Relaxed point defects in Cd3ZnSe4 (P-43m)

Each is one defect in a periodic cell, named by the atoms that it adds and removes. Nearby atoms may have rearranged, and its site needn't be the most stable one. Unless it was free, the lattice is the bulk crystal's, which may come from another functional.

Se in place of one Zn atom (Cd18Se25Zn5, charge -1, atomic moments summing to 0.6 μB), loosely relaxed in r2SCAN+rVV10:
48
Lattice="-5.984 -5.984 5.984 -5.984 5.984 5.984 -5.984 0 -11.968" pbc="T T T"
Cd -8.922 -0.047 -8.97
Se -7.371 1.427 -7.441
Se -10.478 -1.414 -7.33
Se -10.547 4.552 -7.323
Zn -11.96 -0.007 -5.959
Zn -5.995 -0.017 -6.041
Cd -8.935 2.987 -6.007
Cd -8.984 -3.075 -5.855
Se -10.555 -4.656 -4.586
Se -7.368 -1.433 -4.57
Se -10.487 1.39 -4.561
Se -4.586 1.362 -4.609
Se -13.324 -1.43 -4.498
Se -13.437 4.348 -4.429
Cd -11.799 -3.058 -3.012
Cd -3.046 -0.171 -3.039
Cd -8.942 -0.045 -2.99
Cd -14.943 -0.087 -2.892
Cd -11.879 2.895 -2.916
Se -7.383 1.441 -1.463
Se -4.588 -1.498 -1.392
Se -10.522 -1.409 -1.383
Se -13.374 1.395 -1.366
Se -10.495 4.55 -1.414
Se -1.132 0.053 -0.578
Zn -5.969 0.035 -0.061
Zn -11.969 -0.022 0.042
Cd -8.96 2.963 0.006
Cd -8.98 -2.997 0.051
Se -7.375 -1.358 1.37
Se -10.522 1.403 1.443
Se -4.51 1.38 1.401
Se -7.36 4.485 1.439
Se -13.364 -1.445 1.458
Cd -5.776 -2.838 2.883
Cd -11.89 -3.005 2.971
Cd -8.945 -0.023 3.014
Cd -14.961 0.053 2.965
Cd -11.983 2.955 2.991
Cd -5.848 2.979 3.041
Se -7.861 -4.002 4.003
Se -10.603 -1.351 4.58
Se -13.409 1.435 4.594
Se -7.366 1.402 4.555
Zn -12.034 0.023 6.015
Cd -8.98 2.9 6.014
Cd -9.027 -2.856 6.079
Se -10.535 1.326 7.451

Se in place of one Zn atom (Cd36Se49Zn11, charge +2), relaxed in r2SCAN+rVV10:
96
Lattice="5.984 11.968 5.984 5.984 5.984 -11.968 -5.984 11.968 -5.984" pbc="T T T"
Cd 0.07 14.877 -14.873
Se 1.419 16.527 -13.371
Zn 0.006 11.966 -11.963
Cd -2.985 14.966 -11.957
Se 5.987 29.9 -11.961
Cd 2.922 9.048 -11.895
Cd 3.006 14.949 -11.945
Zn 0.003 17.941 -11.936
Cd 2.992 20.935 -11.945
Se 1.417 13.379 -10.551
Se 4.569 10.558 -10.549
Se -1.424 16.522 -10.534
Se 4.565 16.536 -10.547
Se 1.417 19.364 -10.543
Se 4.564 22.517 -10.543
Cd -2.905 12.044 -9.052
Cd 0.012 8.982 -8.971
Cd 2.991 11.986 -8.965
Cd 5.964 14.949 -8.985
Cd 0.022 14.965 -8.977
Cd 2.987 17.944 -8.973
Cd 5.967 20.937 -8.974
Cd 2.985 23.915 -8.972
Cd 2.915 6.059 -8.889
Cd 5.91 9.047 -8.897
Se 4.574 7.392 -7.384
Se 1.435 10.538 -7.409
Se 7.427 10.55 -7.395
Se -1.398 13.377 -7.395
Se 4.574 13.38 -7.398
Se 1.423 16.527 -7.399
Se 7.396 16.528 -7.405
Se 4.568 19.36 -7.406
Se 1.415 22.505 -7.404
Se 7.399 22.52 -7.423
Se 4.542 25.338 -7.387
Cd 8.898 14.88 -6.052
Cd -2.912 15.03 -6.059
Zn 0.005 5.982 -5.978
Cd 2.992 8.98 -5.964
Zn 0.033 11.956 -5.982
Zn 5.978 11.959 -5.98
Cd 2.993 14.951 -5.992
Zn 0.005 17.944 -5.989
Zn 5.964 17.939 -5.988
Cd 2.993 20.935 -6.008
Cd -2.905 8.896 -5.917
Se 1.419 7.394 -4.569
Se -1.402 10.543 -4.565
Se 4.57 10.542 -4.562
Se 1.426 13.38 -4.568
Se 4.565 16.521 -4.57
Se 1.442 19.359 -4.574
Se 7.397 19.358 -4.573
Se 4.571 22.49 -4.576
Se -4.507 13.438 -4.507
Se 7.394 13.374 -4.544
Se -1.41 16.534 -4.542
Se 10.48 16.464 -4.488
Cd 0.076 3.064 -3.063
Cd -0.065 20.865 -3.069
Cd -2.981 5.991 -2.982
Cd 3.005 6.002 -2.994
Cd 0.025 8.965 -2.98
Cd 5.978 8.967 -2.992
Cd 2.995 11.96 -2.998
Cd 0.024 14.95 -2.993
Cd 5.96 14.95 -2.993
Cd 2.997 17.932 -2.999
Cd -2.911 11.886 -2.912
Se 1.497 22.45 -1.49
Se 1.42 4.575 -1.415
Se -1.417 7.407 -1.419
Se 4.571 7.396 -1.411
Se 1.422 10.552 -1.42
Se -1.409 13.403 -1.41
Se 4.563 13.375 -1.418
Se 1.426 16.533 -1.42
Se 7.392 16.506 -1.413
Se -1.407 19.362 -1.408
Se 4.582 19.354 -1.442
Zn 0.003 6.005 0.003
Cd 2.984 8.966 -0.021
Zn 0.003 11.956 0.002
Zn 5.98 11.955 -0.021
Cd 2.995 14.953 -0.019
Zn 0.004 17.923 0.004
Se 1.422 7.408 1.421
Se 4.564 10.544 1.412
Se 1.413 13.406 1.412
Se 7.397 13.374 1.41
Se 4.547 16.534 1.415
Se 1.416 19.365 1.414
Cd 2.917 11.894 2.917
Cd 2.987 5.992 2.986
Se 4.51 13.446 4.508

Se in place of one Zn atom (Cd36Se49Zn11), relaxed in r2SCAN+rVV10:
96
Lattice="5.984 11.968 5.984 5.984 5.984 -11.968 -5.984 11.968 -5.984" pbc="T T T"
Cd 0.081 14.93 -14.905
Se 1.467 16.557 -13.404
Cd 2.999 14.95 -11.994
Zn 0.015 17.933 -11.975
Cd 3.015 20.944 -11.964
Cd 2.997 9.011 -11.893
Se 1.437 13.368 -10.572
Se -1.412 16.516 -10.56
Se 4.569 16.503 -10.558
Se 1.435 19.364 -10.559
Se 4.608 10.532 -10.512
Se 4.579 22.514 -10.535
Cd 6.136 8.957 -8.989
Cd -2.924 12.046 -9.007
Cd 3.001 11.958 -8.985
Cd 0.007 14.928 -9.004
Cd 5.976 14.917 -8.992
Cd 3.014 17.951 -8.998
Cd 0.014 20.931 -8.99
Cd 6.005 20.936 -8.973
Cd 3.004 23.935 -8.977
Cd 2.995 6.061 -8.922
Se 1.451 16.492 -7.457
Se 4.619 7.429 -7.406
Se 1.425 10.528 -7.422
Se 7.427 10.569 -7.368
Se -1.411 13.411 -7.381
Se 4.562 13.364 -7.401
Se 7.388 16.5 -7.425
Se 4.581 19.361 -7.416
Se 1.429 22.503 -7.415
Se 7.429 22.5 -7.407
Se 4.573 25.341 -7.398
Cd 2.986 8.945 -6.002
Zn -0.01 11.934 -6.004
Zn 5.934 11.913 -5.969
Cd 8.855 14.817 -6.032
Cd 2.992 14.941 -5.988
Zn 0.03 17.899 -6.048
Zn 5.973 17.917 -6.002
Cd 3.013 20.945 -6.004
Zn 6.001 23.922 -5.997
Cd 2.996 26.921 -5.994
Cd -2.921 8.938 -5.927
Cd -2.993 14.937 -5.863
Se 1.465 19.3 -4.654
Se 1.417 7.382 -4.574
Se -4.588 13.37 -4.606
Se 1.411 13.371 -4.582
Se -1.374 16.548 -4.567
Se 4.564 16.512 -4.567
Se 7.404 19.346 -4.582
Se 4.575 22.511 -4.578
Se 4.525 10.508 -4.549
Se -1.424 10.565 -4.54
Se 7.332 13.314 -4.531
Se 10.345 16.313 -4.447
Cd -0.032 20.808 -3.129
Cd 0.092 3.031 -3.01
Cd 2.998 5.972 -3.004
Cd 0.003 8.965 -3.007
Cd 2.978 11.973 -2.995
Cd -3.013 12.095 -3.033
Cd 0.017 14.955 -2.996
Cd 5.985 14.962 -2.984
Cd -2.989 17.929 -3.008
Cd 3 17.948 -2.998
Cd 5.989 20.935 -3.013
Se 1.56 22.299 -1.646
Se 1.467 4.552 -1.398
Se -1.413 7.386 -1.437
Se 4.584 7.379 -1.444
Se 1.423 10.526 -1.433
Se -1.401 13.394 -1.419
Se 4.562 13.378 -1.424
Se 1.437 16.531 -1.425
Se 7.415 16.529 -1.428
Se -1.417 19.347 -1.435
Se 4.585 19.354 -1.437
Zn -0.009 5.954 -0.021
Cd 2.989 8.935 -0.035
Zn -0.021 11.932 -0.028
Zn 5.968 11.934 -0.024
Cd 2.999 14.952 -0.004
Zn -0.005 17.929 -0.014
Zn 5.987 17.935 -0.008
Se 1.421 7.377 1.401
Se 4.551 10.514 1.388
Se 1.371 13.392 1.357
Se 7.4 13.367 1.395
Se 4.576 16.512 1.416
Se 1.424 19.356 1.408
Cd 2.895 11.913 2.882
Cd 3.003 17.935 2.979
Se 4.404 13.473 4.382
Se 5.461 11.372 5.438

Se in place of one Zn atom (Cd36Se49Zn11, charge +1, atomic moments summing to 0.7 μB), relaxed in r2SCAN+rVV10:
96
Lattice="5.984 11.968 5.984 5.984 5.984 -11.968 -5.984 11.968 -5.984" pbc="T T T"
Se 0.324 17.61 -17.601
Se 1.526 19.51 -16.368
Cd 2.994 11.964 -14.947
Cd 3.071 17.928 -14.853
Cd 0.035 14.859 -14.841
Se 4.557 13.385 -13.378
Se 1.419 16.528 -13.367
Se 4.567 25.348 -13.376
Se 4.604 19.399 -13.334
Zn 5.982 11.975 -11.956
Zn 5.99 23.929 -11.953
Zn 0.015 11.938 -11.942
Cd 2.999 14.949 -11.94
Cd -2.996 14.956 -11.943
Zn -0.002 17.939 -11.935
Zn 6.003 17.941 -11.938
Cd 2.986 20.946 -11.939
Se 4.531 10.56 -10.561
Se 1.409 13.384 -10.538
Se 7.399 13.389 -10.54
Se -1.432 16.526 -10.528
Se 4.561 16.532 -10.538
Se 1.413 19.368 -10.536
Se 7.405 19.387 -10.542
Se 4.562 22.526 -10.537
Se 7.402 25.362 -10.538
Cd 0.017 8.974 -8.969
Cd -2.934 12.036 -9.049
Cd 2.982 11.982 -8.961
Cd 8.965 11.971 -8.975
Cd -0.001 14.957 -8.966
Cd 5.972 14.956 -8.971
Cd 2.989 17.949 -8.969
Cd 5.975 20.945 -8.974
Cd 2.98 23.922 -8.964
Cd 2.9 6.066 -8.9
Cd 5.875 9.08 -8.885
Se 4.558 7.395 -7.372
Se 1.42 10.547 -7.393
Se 7.413 10.567 -7.372
Se -1.422 13.377 -7.384
Se 4.566 13.383 -7.393
Se 1.42 16.522 -7.403
Se 7.398 16.547 -7.42
Se 4.57 19.362 -7.405
Se 1.411 22.503 -7.401
Se 7.401 22.514 -7.41
Se 4.536 25.303 -7.345
Cd 8.887 14.897 -6.056
Zn 0.009 5.97 -5.963
Cd 2.977 8.982 -5.953
Zn 0.011 11.962 -5.966
Zn 5.969 11.972 -5.958
Cd -2.949 15.032 -6.043
Cd 2.99 14.956 -5.983
Zn -0.001 17.938 -5.994
Zn 5.978 17.944 -5.981
Cd 2.994 20.934 -6.003
Cd 8.977 20.939 -6.016
Cd -2.9 8.89 -5.939
Se 1.409 7.402 -4.551
Se 1.418 13.389 -4.556
Se 4.562 16.526 -4.566
Se 1.435 19.349 -4.584
Se 7.401 19.381 -4.585
Se 4.568 22.484 -4.562
Se 4.556 10.547 -4.548
Se -1.426 10.552 -4.546
Se 7.387 13.382 -4.533
Se -1.413 16.539 -4.543
Se 10.416 16.389 -4.404
Cd -0.077 20.869 -3.081
Cd 2.984 5.989 -2.981
Cd 0.002 8.972 -2.97
Cd 5.969 8.968 -2.984
Cd 2.985 11.97 -2.981
Cd 0.014 14.963 -2.982
Cd 5.956 14.959 -2.978
Cd 2.998 17.944 -2.994
Se 1.553 22.367 -1.55
Se 1.393 4.567 -1.426
Se 4.56 7.393 -1.41
Se 1.416 10.549 -1.413
Se 4.557 13.381 -1.407
Se 1.423 16.545 -1.414
Se 7.394 16.506 -1.4
Se 4.606 19.333 -1.435
Cd 2.98 8.966 -0.007
Zn 5.979 11.955 -0.006
Cd 2.987 14.964 -0.004
Se 4.543 10.552 1.412
Se 7.376 13.387 1.42
Se 4.548 16.535 1.422
Cd 2.99 11.987 2.983
Cd 5.958 14.965 2.985
Se 4.557 13.391 4.55

One Zn vacancy (Cd18Se24Zn5), relaxed in r2SCAN+rVV10:
47
Lattice="-5.984 -5.984 5.984 -5.984 5.984 5.984 -5.984 0 -11.968" pbc="T T T"
Se -7.512 1.407 -7.405
Se -10.593 -1.503 -7.341
Cd -8.93 -3.152 -6.075
Zn -5.994 -0.007 -6.023
Zn -11.905 0.01 -5.947
Cd -8.941 3.134 -5.938
Se -10.499 -5.125 -5.128
Se -7.43 -1.483 -4.641
Se -4.559 1.361 -4.581
Se -10.513 1.491 -4.586
Cd -8.922 0.035 -3.093
Cd -12.027 3.13 -3.132
Cd -14.978 0.086 -2.864
Cd -2.987 0.076 -2.876
Cd -5.893 2.917 -2.938
Cd -12.285 -2.714 -2.708
Se -10.419 -1.433 -1.461
Se -13.179 1.428 -1.48
Se -10.538 4.645 -1.525
Se -4.58 -1.455 -1.42
Se -7.419 1.417 -1.414
Se -16.507 -0.86 -0.846
Cd -9.003 3.08 -0.084
Cd -8.938 -3.058 0.026
Zn -11.808 0.022 -0.007
Zn -5.973 -0.022 -0.016
Se -1.422 -1.296 1.341
Se -13.167 -1.451 1.419
Se -7.413 -1.415 1.422
Se -4.541 1.394 1.429
Se -10.455 1.468 1.431
Se -7.448 4.626 1.427
Cd -6.34 2.701 2.717
Cd -14.881 -0.032 2.824
Cd -3.042 -0.178 2.99
Cd -8.962 -0.016 3.037
Cd -11.968 2.996 2.969
Cd -6.135 -3.052 3.06
Se -13.397 1.39 4.506
Se -10.532 -1.426 4.6
Se -7.366 -4.645 4.659
Se -7.437 1.437 4.668
Cd -8.927 -3.055 5.915
Zn -11.946 0.011 5.978
Cd -9.008 3.058 6.15
Se -7.484 -1.366 7.419
Se -10.591 1.413 7.464

One Zn vacancy (Cd18Se24Zn5, charge +2, atomic moments summing to 1.3 μB), loosely relaxed in r2SCAN+rVV10:
47
Lattice="-5.984 -5.984 5.984 -5.984 5.984 5.984 -5.984 0 -11.968" pbc="T T T"
Se -7.415 -1.402 -10.523
Se -7.366 1.349 -7.43
Cd -8.659 -2.653 -6.273
Zn -11.924 0.063 -5.971
Zn -5.913 0.059 -5.906
Cd -8.864 2.849 -5.868
Se -7.356 -1.347 -4.488
Se -10.551 1.434 -4.507
Se -4.537 1.472 -4.519
Cd -5.936 -2.958 -2.956
Cd -12.019 2.999 -2.998
Cd -3.003 0.023 -2.939
Cd -8.946 0.075 -2.945
Cd -12.255 -2.632 -2.616
Se -16.295 -1.619 -1.6
Se -4.579 -1.371 -1.385
Se -13.386 1.378 -1.383
Se -7.392 1.493 -1.396
Se -10.603 4.562 -1.395
Se -10.467 -1.337 -1.324
Se -17.312 -0.065 -0.156
Zn -5.987 0.055 0.008
Cd -8.979 3.015 0.036
Cd -8.938 -2.957 0.097
Zn -11.887 0.081 0.093
Se -13.381 -1.384 1.402
Se -7.432 4.635 1.429
Se -7.382 -1.349 1.453
Se -10.502 1.466 1.498
Se -4.595 1.469 1.451
Cd -3.051 0.01 2.949
Cd -6.163 2.944 2.937
Cd -11.939 -2.952 3.017
Cd -6.056 -2.987 3.005
Cd -8.943 0.015 3.053
Cd -14.657 -0.29 3.347
Se -7.432 -4.528 4.597
Se -10.553 -1.37 4.59
Se -4.602 -1.407 4.566
Se -13.348 1.502 4.63
Se -7.423 1.453 4.648
Cd -9.039 -2.986 5.986
Zn -11.935 0.035 6.03
Cd -9.012 3.052 6.016
Se -7.346 -1.452 7.346
Se -10.563 1.472 7.444
Cd -8.876 0.094 8.825

One Zn vacancy (Cd18Se24Zn5, charge +4), relaxed in r2SCAN+rVV10:
47
Lattice="-5.984 -5.984 5.984 -5.984 5.984 5.984 -5.984 0 -11.968" pbc="T T T"
Se -7.351 1.34 -7.463
Se -10.657 -1.495 -7.291
Cd -8.61 -2.68 -6.276
Zn -5.935 0.079 -5.917
Cd -8.824 2.885 -5.927
Se -10.532 1.467 -4.594
Se -7.357 -1.324 -4.511
Cd -3.287 -0.235 -3.224
Cd -14.718 0.058 -3.172
Cd -5.939 -2.912 -2.974
Cd -8.981 0.078 -3.006
Cd -11.806 3.047 -2.997
Cd -12.209 -2.678 -2.654
Se -16.216 -1.557 -1.623
Se -13.304 1.448 -1.48
Se -7.434 1.524 -1.468
Se -7.384 -4.434 -1.416
Se -10.483 -1.309 -1.376
Se -10.553 4.653 -1.4
Se -4.586 -1.339 -1.324
Se -16.84 0.198 -0.095
Cd -8.977 -2.953 0.005
Zn -11.866 0.122 0.046
Zn -6.089 0.123 -0.043
Se -1.155 0.156 -0.005
Cd -8.978 3.029 -0.002
Se -13.373 -1.329 1.334
Se -10.559 -4.44 1.43
Se -7.462 -1.314 1.383
Se -7.405 4.653 1.399
Se -4.648 1.448 1.476
Se -10.515 1.52 1.468
Se -1.721 -1.55 1.605
Cd -5.734 -2.684 2.659
Cd -12.009 -2.907 2.97
Cd -8.965 0.077 3.008
Cd -6.14 3.051 2.989
Cd -14.662 -0.225 3.243
Cd -3.202 0.075 3.152
Se -10.594 -1.32 4.513
Se -7.42 1.477 4.592
Zn -12.011 0.079 5.929
Cd -9.133 2.874 5.94
Zn -5.984 0.128 5.977
Cd -9.337 -2.69 6.265
Se -7.275 -1.518 7.27
Se -10.594 1.328 7.48

One Zn vacancy (Cd18Se24Zn5, charge +1, atomic moments summing to 0.6 μB), relaxed in r2SCAN+rVV10:
47
Lattice="-5.984 -5.984 5.984 -5.984 5.984 5.984 -5.984 0 -11.968" pbc="T T T"
Se -7.331 -1.334 -10.524
Se -7.327 1.279 -7.397
Cd -8.672 -2.628 -6.276
Zn -11.896 0.098 -5.999
Zn -5.868 0.018 -5.891
Cd -8.796 2.807 -5.805
Se -13.302 -1.38 -4.632
Se -7.354 -1.36 -4.466
Se -10.544 1.433 -4.478
Se -4.541 1.455 -4.494
Cd -12.049 3.018 -3.006
Cd -8.973 0.045 -2.924
Cd -2.966 0.054 -2.891
Cd -12.362 -2.651 -2.619
Se -16.004 -1.872 -1.732
Se -4.536 -1.415 -1.387
Se -13.383 1.401 -1.359
Se -7.399 1.476 -1.403
Se -10.567 4.51 -1.364
Se -7.385 -4.453 -1.322
Se -10.524 -1.369 -1.336
Zn -5.974 0.012 -0.043
Cd -8.986 -2.939 0.123
Zn -11.892 0.084 0.09
Cd -8.931 3.001 0.089
Se -13.359 -1.373 1.446
Se -7.403 -1.331 1.433
Se -4.635 1.41 1.423
Se -10.494 1.446 1.509
Se -7.409 4.636 1.475
Cd -3.015 0 2.907
Cd -11.922 -2.955 3.047
Cd -6.065 -2.952 3.002
Cd -11.91 3.007 3.038
Cd -6.066 2.979 2.999
Cd -8.926 0.015 3.09
Cd -14.639 -0.298 3.397
Se -4.591 -1.376 4.545
Se -7.58 -4.314 4.589
Se -10.596 -1.318 4.615
Se -7.422 1.484 4.655
Cd -9.125 -2.882 6.116
Zn -11.951 0.08 6.083
Cd -8.941 3.093 6.117
Se -10.548 1.496 7.479
Cd -8.899 0.083 8.89
Se -11.738 -0.213 11.068

One Zn vacancy (Cd18Se24Zn5, charge +3, atomic moments summing to 0.6 μB), loosely relaxed in r2SCAN+rVV10:
47
Lattice="-5.984 -5.984 5.984 -5.984 5.984 5.984 -5.984 0 -11.968" pbc="T T T"
Se -7.477 -1.497 -10.463
Se -10.553 -1.427 -7.362
Se -7.392 1.404 -7.389
Cd -8.589 -2.637 -6.244
Zn -11.939 0.053 -5.96
Zn -5.92 0.084 -5.896
Cd -8.934 2.961 -5.891
Se -13.333 -1.449 -4.583
Se -7.315 -1.332 -4.464
Se -10.523 1.419 -4.541
Se -4.531 1.502 -4.536
Cd -3.051 -0.051 -3.052
Cd -14.875 0.074 -3.064
Cd -8.93 0.078 -2.95
Cd -11.873 2.938 -2.935
Cd -12.21 -2.636 -2.603
Se -4.55 -1.364 -1.381
Se -13.357 1.385 -1.377
Se -7.386 1.495 -1.397
Se -10.585 4.613 -1.395
Se -10.441 -1.324 -1.322
Zn -6.014 0.031 -0.009
Cd -8.975 3.019 0.024
Cd -8.919 -2.958 0.073
Zn -11.86 0.078 0.109
Se -13.373 -1.371 1.404
Se -4.564 1.425 1.41
Se -7.393 4.601 1.413
Se -7.369 -1.377 1.464
Se -10.477 1.472 1.495
Cd -5.89 -2.939 2.922
Cd -6.062 2.949 2.918
Cd -11.943 -2.951 3.016
Cd -8.931 0.015 3.036
Cd -3.067 0.085 3.03
Cd -11.889 3.02 3.027
Cd -14.612 -0.265 3.358
Se -7.432 -4.524 4.493
Se -10.515 -1.392 4.577
Se -7.363 1.438 4.597
Se -13.303 1.511 4.64
Cd -9.025 2.956 5.909
Se -6.078 5.875 5.883
Cd -9.025 -2.961 6.036
Zn -11.928 0.004 6.007
Se -10.516 1.417 7.416
Se -10.495 -1.474 10.467

One Zn vacancy (Cd36Se48Zn11, charge -2), relaxed in r2SCAN+rVV10:
95
Lattice="5.984 11.968 5.984 5.984 5.984 -11.968 -5.984 11.968 -5.984" pbc="T T T"
Se 1.421 16.53 -13.416
Zn 0.004 11.967 -11.966
Cd 2.979 14.969 -11.997
Zn -0.005 17.942 -12.001
Cd 2.992 20.949 -11.987
Se -1.422 16.531 -10.552
Se 1.417 19.37 -10.559
Se 4.561 10.522 -10.546
Se 1.425 13.395 -10.544
Se 4.566 16.52 -10.55
Se 4.564 22.515 -10.55
Cd 6.069 8.908 -9.045
Cd 3.001 11.946 -8.991
Cd -0.029 14.943 -8.967
Cd 6.01 14.967 -8.963
Cd 2.999 17.959 -8.983
Cd 0.004 20.945 -8.977
Cd 5.999 20.951 -8.973
Cd 2.999 23.954 -8.975
Cd 5.897 26.991 -9.046
Se 4.565 7.403 -7.428
Se 1.415 10.548 -7.406
Se 7.389 10.547 -7.415
Se -1.445 13.387 -7.402
Se 4.56 13.387 -7.408
Se 1.419 16.531 -7.415
Se 7.43 16.53 -7.407
Se 4.57 19.371 -7.401
Se 1.423 22.519 -7.405
Se 7.417 22.514 -7.391
Se 4.581 25.363 -7.404
Cd 9.046 20.873 -6.073
Zn 0.002 5.983 -5.98
Cd 3 8.96 -6.012
Zn -0.035 11.959 -5.988
Zn 5.991 11.971 -5.981
Cd 2.991 14.962 -5.981
Zn 6.018 17.948 -5.983
Zn 0.002 17.955 -5.977
Cd 3 20.951 -5.97
Cd -3.063 14.892 -5.898
Cd 9.047 15.023 -5.904
Se -4.664 13.297 -4.664
Se 10.633 16.619 -4.652
Se 1.423 7.411 -4.558
Se -1.449 10.547 -4.562
Se 4.553 10.547 -4.565
Se 1.409 13.386 -4.567
Se 7.407 13.396 -4.573
Se -1.432 16.53 -4.578
Se 4.564 16.535 -4.561
Se 1.412 19.38 -4.561
Se 7.424 19.374 -4.566
Se 4.563 22.531 -4.551
Cd -3.067 12.058 -3.066
Cd 9.042 17.87 -3.064
Cd 2.976 5.962 -2.983
Cd -0.029 8.985 -3.004
Cd 2.985 11.975 -2.984
Cd -0.019 14.965 -2.992
Cd 5.999 14.967 -2.984
Cd -2.98 17.962 -2.98
Cd 2.993 17.97 -2.985
Cd 5.989 20.928 -3.006
Cd 0.081 21.007 -2.921
Cd 2.92 23.854 -2.927
Se 1.421 4.538 -1.423
Se -1.417 7.394 -1.417
Se 4.561 7.403 -1.424
Se 1.418 10.536 -1.418
Se -1.427 13.371 -1.427
Se 4.567 13.387 -1.415
Se 1.418 16.531 -1.421
Se 7.417 16.548 -1.422
Se -1.421 19.387 -1.421
Se 4.565 19.379 -1.404
Se 1.332 22.603 -1.335
Cd 2.923 21.008 -0.088
Zn -0.002 5.945 -0.001
Cd 3.005 8.983 0.026
Zn 0.004 11.975 0.005
Zn 5.985 11.964 0.034
Cd 8.963 14.945 0.003
Cd 2.995 14.967 0.014
Zn 0.003 17.981 0.003
Se 1.415 7.393 1.415
Se 4.562 10.545 1.445
Se 1.43 13.377 1.429
Se 7.404 13.39 1.438
Se 4.577 16.53 1.433
Se 1.421 19.393 1.42
Cd 2.978 17.962 2.978
Cd 3.067 12.059 3.066
Cd 5.897 14.889 3.06
Se 4.667 13.292 4.665

One Zn vacancy (Cd36Se48Zn11, charge -1, atomic moments summing to 0.7 μB), relaxed in r2SCAN+rVV10:
95
Lattice="5.984 11.968 5.984 5.984 5.984 -11.968 -5.984 11.968 -5.984" pbc="T T T"
Se 1.43 16.524 -13.406
Zn 0 11.97 -11.957
Cd 2.988 14.958 -11.985
Zn 0.004 17.941 -11.99
Cd 2.995 20.944 -11.989
Zn 5.987 23.956 -11.963
Se 1.422 19.367 -10.554
Se 4.569 10.507 -10.548
Se 1.428 13.385 -10.535
Se -1.42 16.528 -10.549
Se 4.567 16.519 -10.546
Se 4.564 22.512 -10.549
Se 7.41 25.362 -10.535
Cd 6.093 8.895 -9.065
Cd 3.011 11.935 -8.989
Cd -0.013 14.951 -8.963
Cd 6.005 14.958 -8.968
Cd 3 17.955 -8.978
Cd 0.005 20.938 -8.973
Cd 5.996 20.946 -8.974
Cd 2.997 23.942 -8.98
Cd 8.97 23.928 -8.976
Cd 5.923 26.975 -9.024
Cd 9.039 18.04 -8.904
Se 4.582 7.404 -7.429
Se 1.418 10.544 -7.402
Se 7.396 10.537 -7.422
Se -1.435 13.39 -7.392
Se 4.564 13.379 -7.407
Se 1.424 16.533 -7.403
Se 7.417 16.527 -7.406
Se 4.569 19.372 -7.396
Se 1.423 22.517 -7.402
Se 7.404 22.511 -7.383
Se 4.564 25.358 -7.394
Se 10.652 19.234 -7.273
Cd 9.045 20.875 -6.076
Zn 0.001 5.978 -5.972
Cd 3.008 8.962 -6.006
Zn -0.02 11.959 -5.977
Zn 5.998 11.959 -5.992
Cd 2.997 14.955 -5.981
Zn 6.008 17.948 -5.978
Zn 0 17.955 -5.973
Cd 2.995 20.945 -5.97
Cd -3.064 14.89 -5.886
Cd 9.039 15.01 -5.934
Se -4.667 13.254 -4.679
Se 1.434 7.399 -4.561
Se -1.43 10.536 -4.553
Se 4.565 10.544 -4.564
Se 1.418 13.384 -4.562
Se 7.412 13.391 -4.577
Se -1.426 16.525 -4.576
Se 4.564 16.533 -4.557
Se 10.613 16.594 -4.624
Se 1.41 19.382 -4.554
Se 7.417 19.38 -4.561
Se 4.546 22.533 -4.541
Cd -3.051 12.053 -3.057
Cd 2.975 5.952 -2.974
Cd -0.011 8.972 -2.994
Cd 2.992 11.967 -2.986
Cd -0.016 14.959 -2.99
Cd 5.995 14.956 -2.993
Cd 9.028 17.912 -3.042
Cd -2.978 17.954 -2.984
Cd 2.987 17.96 -2.984
Cd 5.978 20.937 -2.992
Cd 0.075 21.012 -2.922
Cd 2.926 23.89 -2.919
Se 1.416 4.52 -1.417
Se -1.412 7.384 -1.413
Se 4.56 7.396 -1.422
Se 1.427 10.534 -1.415
Se -1.419 13.367 -1.421
Se 4.57 13.386 -1.416
Se 1.418 16.528 -1.418
Se 7.416 16.539 -1.426
Se -1.414 19.382 -1.425
Se 4.562 19.369 -1.403
Se 1.337 22.594 -1.323
Cd 2.935 20.997 -0.058
Zn 0.005 5.943 0.004
Cd 3.009 8.979 0.028
Zn 0.007 11.969 0.006
Zn 5.984 11.963 0.028
Cd 8.958 14.949 0.016
Cd 2.992 14.961 0.012
Se 1.42 7.389 1.416
Se 4.563 10.549 1.447
Se 1.427 13.375 1.428
Se 4.579 16.516 1.436
Se 7.389 13.391 1.454
Cd 5.871 14.875 3.087
